Relaxed structures from a DFT study of an ordered monolayer of the phosphonic acid C12H11O3P (R-PO(OH)2 → RPO3H* + ½ H2, R = biphenyl-4-yl) on bare Ru(0001)

They can include metastable forms, forms that only their symmetry keeps from distorting, and reference structures, such as a clean host or a free molecule. Many lattices were held, and may come from another functional. Learned potentials proposed many of the starting structures, and made any amorphous part.

A slab (24 C, 20 H, 6 O, 2 P and 28 Ru atoms), relaxed in rev-vdW-DF2 with the first 14 atoms held:
80
Lattice="-5.394 -4.6713 0 1.3485 -7.007 0 0 0 36" pbc="T T F"
Ru -4.045 -10.121 1
Ru -2.697 -7.786 1
Ru 0 -7.786 1
Ru -4.045 -5.45 1
Ru -1.348 -5.45 1
Ru -2.697 -3.114 1
Ru 0 -3.114 1
Ru -4.045 -8.564 3.126
Ru -1.348 -8.564 3.126
Ru -2.697 -6.228 3.126
Ru 0 -6.228 3.126
Ru -4.045 -3.893 3.126
Ru -1.348 -3.893 3.126
Ru 0 -1.557 3.126
Ru -4.043 -10.125 5.278
Ru -2.691 -7.782 5.278
Ru 0.001 -7.784 5.292
Ru -4.042 -5.461 5.284
Ru -1.348 -5.449 5.277
Ru -2.687 -3.111 5.269
Ru -0.002 -3.112 5.268
Ru -4.073 -8.561 7.311
Ru -1.337 -8.576 7.347
Ru -0.006 -6.207 7.344
Ru -4.018 -3.902 7.305
Ru -1.344 -3.887 7.294
Ru -2.675 -6.221 7.354
Ru -0.025 -1.565 7.353
O -3.928 -3.954 9.433
O -4.158 -8.502 9.453
O -2.638 -6.357 9.521
O -0.05 -1.428 9.515
H -1.908 -9.638 9.721
O -1.629 -8.644 9.707
O 0.293 -6.152 9.734
H 0.571 -5.158 9.744
P -2.947 -7.746 10.033
P -5.128 -4.715 10.033
H -2.974 -3.604 11.68
C -3.179 -7.766 11.811
C -4.837 -4.708 11.802
H 0.349 -4.201 11.766
H -1.414 -6.581 12.191
C -3.713 -4.059 12.343
H -1.184 -1.234 12.255
C -4.277 -8.419 12.398
C -2.232 -7.151 12.639
C -0.348 -0.663 12.668
C -3.53 -3.999 13.721
C -4.394 -8.491 13.783
C -2.343 -7.248 14.022
C -0.171 -0.581 14.045
H -2.662 -3.468 14.125
H 0.152 -4.355 14.224
C -3.417 -7.928 14.621
C -4.465 -4.574 14.598
H -1.603 -6.751 14.656
H -0.874 -1.091 14.709
H -2.161 -4.842 16.02
C -3.509 -8.001 16.094
C -4.298 -4.511 16.064
H -0.252 -2.991 16.17
H -1.394 -8.364 16.374
H 0.346 -6.493 16.461
C -3.035 -4.675 16.656
C -4.737 -7.836 16.755
C -4.062 -11.332 16.903
C -2.354 -8.194 16.871
C -2.894 -4.686 18.042
C 0.593 -3.16 18.148
C -3.917 -11.326 18.288
C -2.42 -8.205 18.261
H -1.907 -4.855 18.482
H -0.366 -2.989 18.643
H -1.51 -8.373 18.845
C -3.643 -8.013 18.906
H 0.602 -6.489 18.923
C -4.008 -4.509 18.863
H -3.695 -8.007 19.997
H -3.896 -4.519 19.95

A slab (24 C, 20 H, 6 O, 2 P and 28 Ru atoms), relaxed in rev-vdW-DF2 with the first 14 atoms held:
80
Lattice="-9.4395 2.3357 0 0 -4.6713 0 0 0 36" pbc="T T F"
Ru -5.394 -3.114 1
Ru -2.697 -3.114 1
Ru 0 -3.114 1
Ru -6.742 -0.779 1
Ru -4.045 -0.779 1
Ru -1.349 -0.779 1
Ru -8.091 1.557 1
Ru -1.349 -3.893 3.126
Ru -8.091 -1.557 3.126
Ru -5.394 -1.557 3.126
Ru -2.697 -1.557 3.126
Ru 0 -1.557 3.126
Ru -6.742 0.779 3.126
Ru -4.045 0.779 3.126
Ru -5.391 -3.116 5.273
Ru -2.694 -3.114 5.29
Ru -0.005 -3.115 5.276
Ru -6.736 -0.78 5.267
Ru -4.041 -0.781 5.281
Ru -1.347 -0.779 5.29
Ru -8.089 1.55 5.266
Ru -1.336 -3.9 7.348
Ru -8.068 -1.577 7.312
Ru -5.422 -1.56 7.34
Ru -2.697 -1.557 7.34
Ru -9.416 0.776 7.331
Ru -6.737 0.783 7.284
Ru -4.055 0.777 7.332
O -1.182 -3.85 9.491
O -9.255 0.701 9.46
O -4.005 0.715 9.522
O -8.092 -1.571 9.56
O -5.532 -1.354 9.576
O -2.988 -1.624 9.69
H -3.232 -2.624 9.752
H -7.149 -1.28 9.795
P -9.423 -0.718 9.979
P -4.241 -0.689 10.073
C -0.012 -2.998 11.77
H -5.675 1.08 11.795
C -4.3 -0.592 11.856
H -8.082 1.006 11.886
H -1.442 0.068 11.962
H -2.905 -2.201 12.273
C -5.147 0.364 12.434
C -0.835 -3.87 12.498
C -8.681 0.288 12.454
C -3.591 -1.462 12.695
C -8.713 0.342 13.846
C -5.3 0.426 13.813
C -0.871 -3.8 13.89
C -3.761 -1.401 14.076
H -5.941 1.207 14.219
H -1.524 0.192 14.444
H -8.13 1.098 14.375
C -0.076 -2.875 14.584
H -3.207 -2.117 14.686
C -4.636 -0.471 14.674
C -0.082 -2.819 16.074
C -4.854 -0.428 16.144
H -6.285 1.208 16.11
H -1.471 -1.169 16.178
H -8.094 -2.085 16.315
H -3.526 -2.084 16.617
C -5.741 0.495 16.73
C -0.875 -1.882 16.751
C -8.727 -1.357 16.829
C -4.192 -1.317 17.012
C -0.896 -1.835 18.146
C -5.944 0.535 18.105
C -8.742 -1.305 18.222
C -4.381 -1.266 18.391
H -6.642 1.262 18.521
H -1.516 -1.089 18.648
H -8.121 -1.992 18.798
C -0.112 -2.719 18.886
C -5.258 -0.337 18.95
H -3.853 -1.98 19.027
H -0.122 -2.683 19.979
H -5.416 -0.3 20.031

A slab (24 C, 20 H, 6 O, 2 P and 28 Ru atoms), relaxed in rev-vdW-DF2 with the first 14 atoms held:
80
Lattice="-5.394 -4.6713 0 1.3485 -7.007 0 0 0 36" pbc="T T F"
Ru -4.045 -10.121 1
Ru -2.697 -7.786 1
Ru 0 -7.786 1
Ru -4.045 -5.45 1
Ru -1.348 -5.45 1
Ru -2.697 -3.114 1
Ru 0 -3.114 1
Ru -4.045 -8.564 3.126
Ru -1.348 -8.564 3.126
Ru -2.697 -6.228 3.126
Ru 0 -6.228 3.126
Ru -4.045 -3.893 3.126
Ru -1.348 -3.893 3.126
Ru 0 -1.557 3.126
Ru -4.042 -10.121 5.265
Ru -2.697 -7.79 5.276
Ru 0.004 -7.792 5.278
Ru -1.354 -5.454 5.272
Ru -4.053 -5.449 5.295
Ru -2.694 -3.111 5.288
Ru 0.012 -3.112 5.274
Ru -4.032 -8.565 7.299
Ru -1.372 -8.561 7.335
Ru -2.71 -6.239 7.337
Ru 0.015 -6.218 7.303
Ru -4.043 -3.856 7.348
Ru -1.327 -3.899 7.317
Ru -0.002 -1.587 7.367
O 0.168 -6.181 9.362
O -2.706 -6.107 9.496
O -3.915 -3.829 9.508
O -1.359 -3.977 9.563
O -0.262 -1.65 9.649
H -1.045 -3.018 9.779
H -1.979 -7.399 9.896
O -1.299 -8.16 10.003
P -2.76 -4.667 10.022
P 0.176 -7.5 10.107
H 0.392 -4.936 11.414
C 0.478 -7.055 11.817
C -2.755 -4.749 11.813
H -2.703 -6.915 11.948
H -2.893 -2.603 12.018
C 0.49 -5.699 12.191
C -2.7 -5.973 12.502
C -2.782 -3.556 12.545
H -0.623 -2.082 12.518
C -0.698 -1.029 12.8
C 0.614 -5.343 13.53
H 0.594 -4.285 13.811
C -2.637 -5.992 13.893
C -2.69 -3.584 13.932
C -0.601 -0.667 14.138
H -2.568 -6.953 14.414
C 0.71 -6.325 14.531
H -2.716 -2.643 14.489
C -2.609 -4.798 14.633
H -0.445 -1.439 14.896
H -3.279 -8.963 15.672
C 0.808 -5.987 15.965
C -2.533 -4.784 16.109
H -1.168 -3.109 16.185
C -3.807 -9.578 16.407
H -3.874 -6.46 16.392
H -0.485 -7.603 16.602
C -1.768 -3.809 16.772
C 0.156 -6.778 16.928
C -3.255 -5.705 16.886
C -3.651 -9.32 17.768
H -3.005 -8.5 18.091
C -1.738 -3.743 18.162
C 0.293 -6.507 18.286
C -3.235 -5.631 18.279
C -4.296 -10.12 18.712
H -1.124 -2.984 18.655
H -3.833 -6.333 18.865
C -2.48 -4.65 18.922
H -0.236 -7.123 19.018
H -4.171 -9.92 19.779
H -2.468 -4.593 20.013

A slab (24 C, 20 H, 6 O, 2 P and 32 Ru atoms), relaxed in rev-vdW-DF2 with the first 16 atoms held:
84
Lattice="-6.7425 -2.3357 0 1.3485 -7.007 0 0 0 36" pbc="T T F"
Ru -5.394 -7.786 1
Ru -2.697 -7.786 1
Ru -4.045 -5.45 1
Ru -1.349 -5.45 1
Ru -5.394 -3.114 1
Ru -2.697 -3.114 1
Ru 0 -3.114 1
Ru -1.349 -0.779 1
Ru -4.045 -8.564 3.126
Ru -5.394 -6.228 3.126
Ru -2.697 -6.228 3.126
Ru 0 -6.228 3.126
Ru -4.046 -3.893 3.126
Ru -1.349 -3.893 3.126
Ru -2.697 -1.557 3.126
Ru 0 -1.557 3.126
Ru -5.399 -7.782 5.28
Ru -2.704 -7.783 5.269
Ru -4.053 -5.444 5.277
Ru -1.352 -5.449 5.271
Ru -5.399 -3.111 5.273
Ru -2.7 -3.114 5.27
Ru -0.002 -3.118 5.271
Ru -1.354 -0.769 5.272
Ru -4.053 -8.56 7.302
Ru -2.712 -6.229 7.34
Ru -4.04 -3.856 7.344
Ru -1.344 -3.897 7.293
Ru -2.722 -1.561 7.326
Ru -0.012 -1.564 7.328
Ru -5.407 -6.237 7.353
Ru -0.001 -6.213 7.356
O 0.035 -6.418 9.493
O -2.796 -6.222 9.483
O -0.159 -1.717 9.515
O -3.84 -3.831 9.564
O -2.698 -1.537 9.649
O -5.291 -5.944 9.685
H -6.041 -5.237 9.773
H -2.958 -2.512 9.823
P -3.849 -5.296 10.048
P -1.3 -0.823 10.035
H 0.758 -5.639 11.702
C -3.705 -5.275 11.835
C -1.129 -0.722 11.815
H -2.538 -7.092 11.885
H -4.845 -3.447 12.099
H -1.606 -2.8 12.253
C 0.644 -6.505 12.36
C -2.962 -6.278 12.477
C -4.268 -4.235 12.593
C -1.287 -1.833 12.658
C 0.912 -6.403 13.721
C -2.742 -6.212 13.85
C -4.063 -4.188 13.971
C -1.019 -1.721 14.021
H -5.516 -7.77 14.122
H -2.138 -6.984 14.339
C -3.276 -5.159 14.614
H -4.477 -3.362 14.555
C -0.582 -0.503 14.579
H -1.122 -2.606 14.655
H -4.205 -8.142 15.764
H -0.847 -5.32 15.762
C -0.276 -0.382 16.023
C -2.971 -5.048 16.058
C -4.734 -8.777 16.481
C -1.64 -5.156 16.497
H -5.022 -4.736 16.686
H -1.659 -1.934 16.658
C -3.979 -4.815 17.007
C -0.91 -1.202 16.975
C -4.448 -8.646 17.839
C -1.321 -5.031 17.849
H -3.715 -7.903 18.165
H -0.278 -5.107 18.166
C -0.621 -1.073 18.333
C -3.661 -4.711 18.363
C -2.333 -4.814 18.787
C -6.439 -2.457 18.772
H -4.459 -4.549 19.09
H -1.136 -1.715 19.053
H -2.088 -4.728 19.848
H -6.22 -2.352 19.837

A slab (24 C, 20 H, 6 O, 2 P and 32 Ru atoms), relaxed in rev-vdW-DF2 with the first 16 atoms held:
84
Lattice="-10.788 0 0 0 -4.6713 0 0 0 36" pbc="T T F"
Ru -8.091 -3.114 1
Ru -5.394 -3.114 1
Ru -2.697 -3.114 1
Ru 0 -3.114 1
Ru -9.44 -0.779 1
Ru -6.742 -0.779 1
Ru -4.045 -0.779 1
Ru -1.348 -0.779 1
Ru -9.44 -3.893 3.126
Ru -6.742 -3.893 3.126
Ru -4.045 -3.893 3.126
Ru -1.348 -3.893 3.126
Ru -8.091 -1.557 3.126
Ru -5.394 -1.557 3.126
Ru -2.697 -1.557 3.126
Ru 0 -1.557 3.126
Ru -8.085 -3.122 5.25
Ru -6.747 -0.784 5.247
Ru -5.387 -3.129 5.262
Ru -2.694 -3.117 5.298
Ru -0.006 -3.121 5.278
Ru -9.444 -0.787 5.262
Ru -4.042 -0.782 5.277
Ru -1.35 -0.779 5.298
Ru -9.388 -3.905 7.326
Ru -6.772 -3.9 7.283
Ru -4.063 -3.902 7.347
Ru -10.758 -1.568 7.328
Ru -8.07 -1.56 7.279
Ru -5.444 -1.57 7.306
Ru -1.344 -3.895 7.37
Ru -2.706 -1.557 7.354
O -5.598 -1.436 9.402
O -10.466 -1.663 9.499
O -9.49 -3.989 9.624
O -4.096 -3.992 9.582
O -1.245 -3.744 9.574
O -3.035 -1.597 9.678
H -9.76 -0.306 9.712
H -3.197 -2.592 9.797
P -10.763 -3.062 10.049
P -4.391 -0.75 10.029
H -6.104 -2.483 11.481
C -10.697 -2.951 11.833
C -4.667 -0.899 11.797
H -9.182 -1.394 11.85
H -1.325 -4.543 12.169
C -5.578 -1.88 12.225
H -3.371 -3.962 12.444
C -9.84 -2.027 12.452
C -0.707 -3.774 12.637
C -4.017 -0.113 12.758
C -5.782 -2.107 13.581
C -9.842 -1.884 13.835
H -6.454 -2.914 13.879
C -0.702 -3.626 14.021
C -4.229 -0.344 14.115
H -9.194 -1.12 14.268
H -1.326 -4.301 14.609
C -5.089 -1.368 14.558
C -10.693 -2.652 14.657
H -3.748 -4.358 14.844
H -7.208 -2.584 15.801
C -5.246 -1.676 15.998
C -10.76 -2.434 16.126
H -9.104 -1.023 16.223
H -1.671 -3.75 16.46
C -6.396 -2.327 16.485
H -3.306 -0.894 16.573
C -9.87 -1.561 16.783
C -0.94 -3.082 16.919
C -4.234 -1.355 16.921
C -6.53 -2.638 17.837
H -7.436 -3.139 18.186
C -9.933 -1.361 18.161
C -0.999 -2.889 18.297
C -4.375 -1.65 18.276
H -9.227 -0.675 18.635
C -5.523 -2.295 18.742
H -1.76 -3.417 18.877
C -0.101 -2.028 18.929
H -3.571 -1.388 18.968
H -5.63 -2.534 19.802
H -0.146 -1.875 20.01

A slab (24 C, 20 H, 6 O, 2 P and 32 Ru atoms), relaxed in rev-vdW-DF2 with the first 16 atoms held:
84
Lattice="-2.697 9.3427 0 -5.394 0 0 0 0 36" pbc="T T F"
Ru -5.394 1.557 1
Ru -2.697 1.557 1
Ru -4.045 3.893 1
Ru -1.349 3.893 1
Ru -5.394 6.228 1
Ru -2.697 6.228 1
Ru -6.742 8.564 1
Ru -4.045 8.564 1
Ru -4.045 0.779 3.126
Ru -1.349 0.779 3.126
Ru -5.394 3.114 3.126
Ru -2.697 3.114 3.126
Ru -6.742 5.45 3.126
Ru -4.045 5.45 3.126
Ru -5.394 7.786 3.126
Ru -2.697 7.786 3.126
Ru -5.394 1.559 5.292
Ru -2.695 1.556 5.298
Ru -4.041 3.889 5.289
Ru -1.353 3.888 5.276
Ru -5.402 6.22 5.266
Ru -2.699 6.233 5.266
Ru -6.756 8.572 5.266
Ru -4.043 8.565 5.263
Ru -1.333 0.756 7.347
Ru -5.399 3.126 7.346
Ru -6.759 5.469 7.291
Ru -4.059 5.476 7.331
Ru -5.424 7.763 7.306
Ru -2.694 7.764 7.292
Ru -4.05 0.758 7.352
Ru -2.677 3.142 7.356
O -1.331 0.57 9.496
O -2.63 3.432 9.506
O -4.278 5.463 9.515
O -3.939 0.653 9.582
O -5.525 7.778 9.556
O -5.141 3.07 9.7
H -4.844 2.105 9.773
H -4.917 7.013 9.812
P -3.902 4.072 10.044
P -5.327 9.334 10.023
H -3.494 6.371 11.726
C -3.785 4.228 11.827
C -5.225 9.236 11.811
H -0.653 0.951 11.924
H -7.1 8.168 12.011
H -4.048 2.123 12.272
C -3.518 5.493 12.375
C -1.435 0.446 12.495
C -6.249 8.61 12.538
C -3.843 3.117 12.679
C -3.264 5.629 13.735
C -1.362 0.364 13.886
C -6.181 8.556 13.927
C -3.589 3.259 14.042
H -3.075 6.621 14.148
H -0.517 0.817 14.412
H -6.979 8.073 14.493
C -3.261 4.512 14.587
C -5.086 9.094 14.623
H -3.582 2.376 14.685
H -6.569 5.933 15.544
C -2.86 4.652 16.003
C -5.046 9.022 16.105
H -3.171 7.94 16.199
C -1.75 5.449 16.34
H -4.235 0.707 16.368
H -4.425 3.384 16.79
C -3.98 8.398 16.772
C -3.394 0.221 16.87
C -3.546 3.987 17.032
C -6.737 5.586 17.667
H -5.865 6.2 17.904
C -3.961 8.316 18.165
C -3.362 0.165 18.264
C -3.138 4.122 18.359
C -2.038 4.921 18.681
H -3.136 7.799 18.659
H -4.178 0.608 18.839
C -4.995 8.881 18.916
H -3.688 3.604 19.149
H -1.721 5.024 19.722
H -4.976 8.825 20.007

A slab (12 C, 10 H, 3 O, 1 P and 20 Ru atoms), relaxed in rev-vdW-DF2 with the first 10 atoms held:
46
Lattice="-6.7425 -2.3357 0 0 -4.6713 0 0 0 36" pbc="T T F"
Ru -4.045 -5.45 1
Ru -5.394 -3.114 1
Ru -2.697 -3.114 1
Ru 0 -3.114 1
Ru -1.349 -0.779 1
Ru -5.394 -6.228 3.126
Ru -4.045 -3.893 3.126
Ru -1.349 -3.893 3.126
Ru -2.697 -1.557 3.126
Ru 0 -1.557 3.126
Ru -4.047 -5.458 5.278
Ru -5.39 -3.12 5.279
Ru -2.696 -3.118 5.277
Ru 0 -3.121 5.27
Ru -1.344 -0.785 5.271
Ru -4.03 -3.906 7.335
Ru -1.324 -3.894 7.307
Ru -0.032 -1.559 7.31
Ru -5.438 -6.237 7.362
Ru -2.654 -1.566 7.359
O -5.475 -6.045 9.522
O -3.86 -3.996 9.5
O -2.927 -1.637 9.729
H -3.195 -2.626 9.791
P -4.22 -5.381 10.06
C -4.361 -5.191 11.834
H -6.164 -6.371 11.987
H -2.583 -3.956 11.995
C -5.46 -5.728 12.521
C -3.442 -4.383 12.523
C -5.657 -5.422 13.866
C -3.652 -4.074 13.862
H -6.508 -5.857 14.397
H -2.968 -3.385 14.366
C -4.778 -4.564 14.551
H -0.458 -1.697 15.651
C -5.056 -4.127 15.936
C -6.376 -3.884 16.355
H -2.981 -4.098 16.554
C -4.014 -3.893 16.85
C -6.644 -3.413 17.64
H -0.934 -0.882 17.94
C -4.282 -3.423 18.134
C -5.597 -3.177 18.534
H -3.457 -3.252 18.83
H -5.805 -2.8 19.537

A slab (12 C, 10 H, 3 O, 1 P and 20 Ru atoms), relaxed in rev-vdW-DF2 with the first 10 atoms held:
46
Lattice="-6.7425 -2.3357 0 0 -4.6713 0 0 0 36" pbc="T T F"
Ru -4.045 -5.45 1
Ru -5.394 -3.114 1
Ru -2.697 -3.114 1
Ru 0 -3.114 1
Ru -1.349 -0.779 1
Ru -5.394 -6.228 3.126
Ru -4.045 -3.893 3.126
Ru -1.349 -3.893 3.126
Ru -2.697 -1.557 3.126
Ru 0 -1.557 3.126
Ru -6.737 -5.454 5.272
Ru -4.05 -5.456 5.283
Ru -5.392 -3.116 5.28
Ru -2.697 -3.122 5.264
Ru -1.344 -0.776 5.273
Ru -3.991 -3.892 7.322
Ru -1.385 -3.902 7.315
Ru -2.703 -1.552 7.318
Ru -0.026 -1.575 7.34
Ru -5.366 -6.24 7.382
O -0.319 -1.837 9.405
O -5.357 -6.138 9.546
P -5.994 -4.9 10.229
H -5.031 -2.938 10.281
O -4.834 -3.879 10.609
H -2.01 -3.046 10.799
C -1.435 -3.39 11.663
C -0.044 -3.198 11.702
H -3.158 -4.203 12.63
C -2.08 -4.045 12.707
C -6.058 -6.006 12.804
H -4.973 -5.869 12.852
C -6.713 -6.659 13.845
C -1.363 -4.529 13.815
H -3.902 -4.107 14.705
H -6.131 -2.324 14.707
C -2.057 -5.22 14.923
C -3.385 -4.896 15.256
H -0.389 -1.835 15.415
C -1.404 -1.534 15.685
C -4.031 -5.53 16.318
H -5.057 -5.25 16.571
C -2.049 -2.167 16.745
C -3.366 -1.83 17.069
H -1.532 -2.948 17.308
H -3.873 -2.331 17.897

A slab (12 C, 10 H, 3 O, 1 P and 20 Ru atoms), relaxed in rev-vdW-DF2 with the first 10 atoms held:
46
Lattice="-6.7425 -2.3357 0 0 -4.6713 0 0 0 36" pbc="T T F"
Ru -4.045 -5.45 1
Ru -5.394 -3.114 1
Ru -2.697 -3.114 1
Ru 0 -3.114 1
Ru -1.349 -0.779 1
Ru -5.394 -6.228 3.126
Ru -4.045 -3.893 3.126
Ru -1.349 -3.893 3.126
Ru -2.697 -1.557 3.126
Ru 0 -1.557 3.126
Ru -4.045 -5.456 5.272
Ru -5.391 -3.121 5.272
Ru -2.695 -3.117 5.276
Ru 0 -3.119 5.278
Ru -1.343 -0.786 5.276
Ru -5.357 -6.228 7.311
Ru -4.063 -3.893 7.309
Ru -1.362 -3.904 7.33
Ru -6.696 -3.9 7.365
Ru -2.738 -1.568 7.358
O -1.521 -3.996 9.47
O -6.635 -3.679 9.524
H -2.136 -2.639 9.846
O -2.423 -1.649 9.848
P -1.15 -0.691 10.081
H -5.92 -6.202 11.455
C -0.973 -0.357 11.829
C -6.651 -6.525 12.204
H -2.743 -1.406 12.501
C -1.92 -0.744 12.786
C -6.561 -6.056 13.51
H -5.768 -5.35 13.771
C -1.819 -4.944 14.094
C -0.784 -4.071 14.473
H -2.551 -5.264 14.84
C -0.737 -3.475 15.825
H -5.321 -5.848 15.977
H -2.885 -3.285 16
C -6.254 -5.545 16.461
C -1.922 -3.109 16.488
C -6.214 -4.921 17.707
C -1.883 -2.483 17.733
H -5.251 -4.725 18.185
H -2.816 -2.189 18.221
C -0.657 -2.213 18.346
H -0.625 -1.713 19.316
